Relaxed surfaces of NaLaTiO4 (P4/nmm)

Miller indices refer to the conventional cell with roughly a = 3.8 Å, c = 13.0 Å. A slab's termination, or an adsorbate's site, needn't be the most stable one. Unless it was free, the lattice is the bulk crystal's, which may come from another functional.

A (101) slab (6 La, 6 Na, 24 O and 6 Ti atoms), relaxed in r2SCAN:
42
Lattice="3.756 0 0 0 13.6493 0 0 0 26.4058" pbc="T T F"
O 2.817 9.683 7.923
Na 2.817 4.488 8.639
La 0.939 10.949 8.551
O 2.817 6.694 9.023
O 2.817 1.75 9.186
Ti 2.817 8.384 9.373
O 0.939 13.153 9.4
Ti 0.939 2.013 9.618
O 0.939 3.778 9.639
O 0.939 8.842 9.667
O 2.817 10.938 10.402
Na 0.939 6.088 10.543
La 2.817 13.248 10.891
O 0.939 1.565 11.374
O 2.817 8.222 11.395
La 0.939 9.906 11.971
Na 2.817 3.306 12.106
O 2.817 5.571 12.452
O 0.939 12.264 12.633
Ti 2.817 7.234 12.972
O 2.817 0.84 13.144
O 0.939 7.641 13.262
Ti 0.939 1.247 13.433
O 2.817 9.867 13.773
O 0.939 2.91 13.953
Na 0.939 5.176 14.3
La 2.817 12.225 14.434
O 0.939 0.259 15.01
O 2.817 6.916 15.032
La 0.939 8.882 15.514
Na 2.817 2.394 15.863
O 0.939 11.193 16.004
O 2.817 13.289 16.739
O 2.817 4.703 16.767
Ti 2.817 6.468 16.788
Ti 0.939 0.097 17.033
O 2.817 8.978 17.006
O 0.939 6.732 17.22
O 0.939 1.788 17.383
Na 0.939 3.993 17.766
La 2.817 11.181 17.855
O 0.939 12.448 18.483

A (110) slab (8 La, 8 Na, 32 O and 8 Ti atoms), relaxed in r2SCAN:
56
Lattice="5.3118 0 0 0 13.1224 0 0 0 26.2637" pbc="T T F"
O 1.479 2.942 7.99
O 4.135 10.181 7.99
La 0.121 1.419 9.22
La 2.777 11.703 9.22
Ti 2.476 3.684 9.256
O 2.328 5.418 9.313
Na 5.246 5.514 9.309
Na 2.59 7.608 9.309
O 4.984 7.704 9.313
Ti 5.132 9.438 9.256
O 3.022 0.845 9.486
O 0.366 12.277 9.486
O 4.178 3.348 10.147
O 1.522 9.774 10.147
O 1.421 3.101 10.669
O 4.077 10.021 10.669
La 2.711 1.398 11.818
Ti 5.235 3.672 11.804
O 5.31 5.396 11.829
Na 2.544 5.467 11.846
O 2.654 7.726 11.829
Na 5.2 7.656 11.846
Ti 2.579 9.451 11.804
La 0.055 11.725 11.818
O 5.266 1.014 11.863
O 2.61 12.109 11.863
O 3.802 3.271 12.961
O 1.146 9.852 12.961
O 1.146 3.271 13.303
O 3.802 9.852 13.303
O 2.61 1.014 14.401
La 0.055 1.398 14.446
O 2.654 5.396 14.435
Na 5.2 5.467 14.417
Na 2.544 7.656 14.417
O 5.31 7.726 14.435
La 2.711 11.725 14.446
O 5.266 12.109 14.401
Ti 2.579 3.672 14.46
Ti 5.235 9.451 14.46
O 4.077 3.101 15.595
O 1.421 10.021 15.595
O 1.522 3.348 16.117
O 4.178 9.774 16.117
O 0.366 0.845 16.778
O 3.022 12.277 16.778
La 2.777 1.419 17.044
Ti 5.132 3.684 17.008
O 4.984 5.418 16.951
Na 2.59 5.514 16.955
Na 5.246 7.608 16.955
O 2.328 7.704 16.951
Ti 2.476 9.438 17.008
La 0.121 11.703 17.044
O 4.135 2.942 18.273
O 1.479 10.181 18.273

A (100) slab (6 La, 6 Na, 24 O and 6 Ti atoms), relaxed in r2SCAN:
42
Lattice="3.756 0 0 0 13.1224 0 0 0 25.0301" pbc="T T F"
O 2.817 9.886 7.522
O 2.817 2.997 7.816
Ti 0.939 9.418 7.853
La 0.939 1.498 8.044
O 0.939 7.717 8.013
Na 0.939 5.499 8.143
O 0.939 12.414 8.242
O 2.817 5.343 9.589
O 0.939 9.925 9.61
La 2.817 11.723 9.566
Ti 2.817 3.591 9.666
Na 2.817 7.639 9.697
O 2.817 1.042 9.803
O 0.939 3.19 9.751
O 0.939 7.72 11.525
O 2.817 9.936 11.477
O 2.817 3.266 11.617
Na 0.939 5.419 11.605
Ti 0.939 9.46 11.552
O 0.939 12.177 11.648
La 0.939 1.45 11.687
La 2.817 11.673 13.343
O 2.817 0.946 13.382
Na 2.817 7.703 13.425
O 0.939 9.857 13.413
Ti 2.817 3.662 13.478
O 2.817 5.402 13.505
O 0.939 3.187 13.553
O 0.939 12.08 15.227
Na 0.939 5.484 15.333
O 2.817 9.932 15.279
O 2.817 3.197 15.42
O 0.939 7.779 15.441
Ti 0.939 9.532 15.364
La 0.939 1.399 15.464
O 2.817 0.708 16.788
Na 2.817 7.623 16.888
O 2.817 5.406 17.017
La 2.817 11.624 16.986
Ti 2.817 3.704 17.177
O 0.939 10.126 17.214
O 0.939 3.236 17.508

A (211) slab (14 La, 14 Na, 56 O and 14 Ti atoms), relaxed in r2SCAN with the first 36 atoms held:
98
Lattice="8.3988 0 0 -3.3595 13.2294 0 0 0 27.3342" pbc="T T F"
O 0.42 6.235 11.735
O 2.94 13.106 11.703
O 4.619 4.039 12.016
Ti 0.42 4.51 11.956
Ti 2.94 10.425 12.046
O -1.26 10.896 11.985
O 0.42 1.829 12.299
O 2.94 8.701 12.266
Na 2.94 6.438 12.556
La -2.94 12.702 12.601
O 7.139 4.146 12.85
O 1.26 11.003 12.818
La 2.94 2.447 13.067
Na 5.459 8.711 13.112
O 2.94 0.09 13.369
O 5.459 6.448 13.402
Ti 5.459 4.724 13.622
O 1.26 4.252 13.683
Ti -0.42 10.638 13.712
O 3.779 11.11 13.652
O -0.42 8.914 13.933
O 5.459 2.043 13.965
Na -0.42 6.651 14.222
La 2.1 12.915 14.267
O 3.779 4.359 14.516
O -2.1 11.216 14.485
La -0.42 2.66 14.733
Na 2.1 8.925 14.778
O 7.979 0.304 15.035
O 2.1 6.661 15.068
O 6.299 4.466 15.349
Ti 2.1 4.937 15.288
O 0.42 11.323 15.318
Ti 4.619 10.852 15.378
O 2.1 2.256 15.632
O 4.619 9.127 15.599
O 6.757 3.506 7.249
O 1.979 11.775 7.889
La 5.081 2.18 7.976
Na -1.127 8.309 8.301
O 1.394 8.602 8.419
O 3.075 3.323 8.714
O -1.012 6.143 8.692
Ti 1.211 10.331 8.706
O 5.206 10.281 8.742
Ti 7.098 4.436 8.751
O 6.74 1.289 9.165
Na 1.27 6.466 9.311
O -0.473 10.669 9.333
La 3.85 12.203 9.296
O 5.504 3.94 9.561
Na 3.781 8.391 9.619
La 1.368 1.99 9.849
O 3.533 6.056 10.094
O -0.27 3.772 10.192
Ti 3.696 4.328 10.23
Ti -2.177 10.237 10.237
O -2.17 12.986 10.229
O 2.121 10.662 10.292
O -2.033 8.523 10.607
O 3.752 1.54 10.748
Na 6.179 6.334 10.961
La 0.328 12.475 11.028
O 2.101 3.884 11.203
O 4.61 10.811 11.212
La 6.277 2.192 11.414
Na 0.233 8.553 11.605
Na 4.806 6.809 15.729
La -1.238 13.171 15.92
O 0.429 4.552 16.123
O 2.939 11.478 16.131
La 4.711 2.887 16.306
Na -1.139 9.028 16.373
O 4.647 0.593 16.586
O -1.327 6.839 16.727
O 2.918 4.7 17.042
O 7.209 2.376 17.105
Ti -1.183 5.125 17.097
Ti 1.344 11.035 17.104
O 5.309 11.591 17.142
O 1.506 9.306 17.24
La 7.031 0.143 17.485
Na 1.259 6.971 17.715
O -0.464 11.423 17.773
La 1.189 3.159 18.038
O 5.512 4.693 18.001
Na 3.769 8.896 18.023
O 1.659 0.843 18.169
Ti 3.829 5.031 18.628
O -0.167 5.081 18.592
O 6.051 9.219 18.643
Ti -2.058 10.926 18.583
O 1.965 12.039 18.621
O 3.645 6.76 18.915
Na 6.167 7.053 19.033
O 3.061 3.587 19.445
La -0.042 13.182 19.358
O -1.717 11.857 20.085

A (201) slab (12 La, 12 Na, 48 O and 12 Ti atoms), relaxed in r2SCAN:
84
Lattice="3.756 0 0 0 26.5121 0 0 0 27.7587" pbc="T T F"
O 2.817 2.983 7.514
Ti 0.939 3.466 7.953
O 0.939 5.09 8.454
Na 0.939 7.313 8.843
O 2.817 9.867 8.817
La 0.939 11.33 9.248
O 2.817 16.138 9.398
O 0.939 2.538 9.521
O 2.817 25.235 9.514
La 2.817 0.898 9.604
O 0.939 13.492 9.744
Ti 0.939 16.558 9.792
Na 2.817 5.017 10.175
O 0.939 18.215 10.207
O 2.817 7.296 10.254
Ti 2.817 9.029 10.565
Na 0.939 20.449 10.561
O 2.817 22.571 10.587
O 0.939 9.413 10.7
La 0.939 24.32 10.712
O 2.817 11.545 11.037
La 2.817 14.002 11.142
O 0.939 0.296 11.189
O 2.817 2.469 11.449
O 0.939 15.782 11.45
Ti 0.939 2.878 11.641
O 0.939 4.616 11.776
Na 2.817 18.032 11.848
O 2.817 20.263 12.219
Na 0.939 6.901 12.287
Ti 2.817 22.02 12.332
O 2.817 9.108 12.536
O 0.939 22.472 12.511
La 0.939 10.876 12.858
O 2.817 24.619 12.906
O 0.939 13.252 13.149
La 2.817 0.461 13.224
O 2.817 15.488 13.298
O 0.939 2.223 13.36
Ti 0.939 15.945 13.441
O 0.939 17.666 13.699
Na 2.817 4.421 13.849
Na 0.939 19.963 13.909
O 2.817 6.718 14.06
Ti 2.817 8.439 14.318
O 2.817 22.161 14.399
O 0.939 8.896 14.46
La 0.939 23.923 14.534
O 2.817 11.131 14.61
La 2.817 13.507 14.901
O 0.939 26.277 14.852
O 2.817 1.912 15.248
O 0.939 15.276 15.223
Ti 0.939 2.364 15.427
O 0.939 4.121 15.539
Na 2.817 17.483 15.472
Na 0.939 6.351 15.911
O 2.817 19.767 15.982
Ti 2.817 21.506 16.117
O 2.817 8.601 16.308
O 0.939 21.915 16.31
La 0.939 10.381 16.617
O 2.817 24.087 16.569
O 0.939 12.839 16.721
La 2.817 0.064 17.046
O 2.817 14.971 17.059
O 0.939 1.812 17.172
Na 2.817 3.935 17.197
Ti 0.939 15.355 17.194
O 0.939 17.088 17.505
O 2.817 6.168 17.552
Na 0.939 19.367 17.584
Ti 2.817 7.825 17.967
O 2.817 10.892 18.015
O 2.817 21.845 18.237
La 0.939 23.486 18.155
O 0.939 25.661 18.245
O 0.939 8.246 18.361
La 2.817 13.054 18.511
O 0.939 14.517 18.942
Na 2.817 17.07 18.916
O 2.817 19.293 19.304
Ti 2.817 20.918 19.806
O 0.939 21.4 20.245

A (310) slab (18 La, 18 Na, 72 O and 18 Ti atoms), relaxed in r2SCAN:
126
Lattice="11.8776 0 0 0 13.1224 0 0 0 26.3299" pbc="T T F"
O 7.989 9.785 7.809
O 2.026 10.158 7.768
O 7.099 1.717 8.059
O 7.019 4.914 8.07
Na 6.804 7.299 8.371
Ti 6.364 3.358 8.491
Ti 0.631 9.39 8.534
La 6.805 11.508 8.455
La 0.718 1.303 8.643
O 4.508 3.173 8.746
O 0.831 7.666 8.7
Na 0.802 5.538 8.838
O 10.673 9.869 8.826
O 10.681 2.788 8.938
O 0.578 12.326 8.866
O 4.897 10.328 8.966
Ti 8.93 9.355 9.337
La 2.842 11.531 9.519
Na 8.835 5.343 9.582
O 8.821 7.625 9.58
La 8.803 1.504 9.679
Na 2.983 7.725 9.709
O 2.804 0.877 9.825
O 1.262 3.355 9.802
Ti 3.095 3.759 9.813
O 8.709 12.32 9.756
O 3.07 5.483 9.915
O 6.964 3.178 10.244
O 7.196 10.008 10.241
O 1.135 9.952 10.269
O 5.392 7.798 10.386
O 11.117 5.272 10.515
Ti 11.226 3.529 10.604
Na 11.149 7.57 10.6
Ti 5.372 9.534 10.612
La 11.173 11.642 10.663
O 11.417 1.004 10.863
La 5.219 1.394 10.943
O 5.471 12.26 10.921
Na 5.29 5.655 11.129
O 9.451 3.211 11.326
O 3.551 9.913 11.334
O 9.541 9.874 11.259
O 3.58 3.221 11.462
Na 7.743 7.703 11.766
O 7.704 1.033 12.017
O 7.657 5.398 11.961
La 7.7 11.69 11.972
La 1.774 1.373 12.053
Ti 7.673 3.663 12.061
Na 1.875 5.508 12.134
O 1.766 7.76 12.081
Ti 1.781 9.493 12.057
O 1.864 12.113 12.143
O 0.034 3.266 12.438
O 5.903 9.836 12.539
O 11.861 10.003 12.579
O 5.899 3.213 12.654
Na 10.18 5.349 12.873
O 10.119 7.672 13.025
Ti 10.086 9.421 12.978
O 4.223 0.899 13.127
La 4.157 11.612 13.146
La 10.096 1.51 13.183
O 10.031 12.223 13.203
O 4.134 5.45 13.305
Ti 4.167 3.702 13.352
Na 4.073 7.774 13.456
O 8.354 9.909 13.676
O 2.392 3.12 13.751
O 8.35 3.286 13.79
O 2.342 9.856 13.892
O 0.512 1.01 14.187
O 0.61 5.362 14.249
Na 0.501 7.614 14.196
Ti 0.594 3.63 14.273
Ti 6.58 9.459 14.269
La 0.602 11.749 14.277
O 6.549 12.089 14.313
La 6.554 1.432 14.358
O 6.597 7.725 14.369
Na 6.51 5.419 14.564
O 10.673 9.902 14.867
O 10.702 3.21 14.996
O 4.802 9.911 15.004
O 4.712 3.248 15.071
Na 8.963 7.467 15.201
O 8.782 0.862 15.409
La 9.035 11.729 15.387
O 2.836 12.119 15.467
La 3.08 1.48 15.667
Ti 8.882 3.588 15.718
Na 3.105 5.553 15.73
Ti 3.027 9.594 15.726
O 3.136 7.85 15.815
O 8.861 5.325 15.944
O 7.057 3.115 16.089
O 1.241 3.171 16.061
O 7.289 9.944 16.086
O 11.184 7.64 16.415
Ti 11.159 9.363 16.517
O 1.114 9.767 16.528
O 11.45 12.245 16.505
O 5.544 0.802 16.574
Na 11.27 5.398 16.621
Na 5.418 7.78 16.748
La 5.45 11.618 16.651
La 11.411 1.591 16.811
O 5.432 5.497 16.75
Ti 5.324 3.768 16.993
O 9.356 2.794 17.364
O 3.572 10.335 17.392
O 1.798 0.797 17.464
O 3.58 3.253 17.504
Na 1.574 7.585 17.492
O 1.545 5.457 17.63
O 9.745 9.949 17.583
La 1.657 11.819 17.687
Ti 1.744 3.732 17.796
Ti 7.889 9.764 17.839
La 7.448 1.614 17.875
Na 7.449 5.823 17.959
O 7.235 8.208 18.26
O 7.154 11.406 18.271
O 6.264 3.337 18.521
O 0.349 2.964 18.562
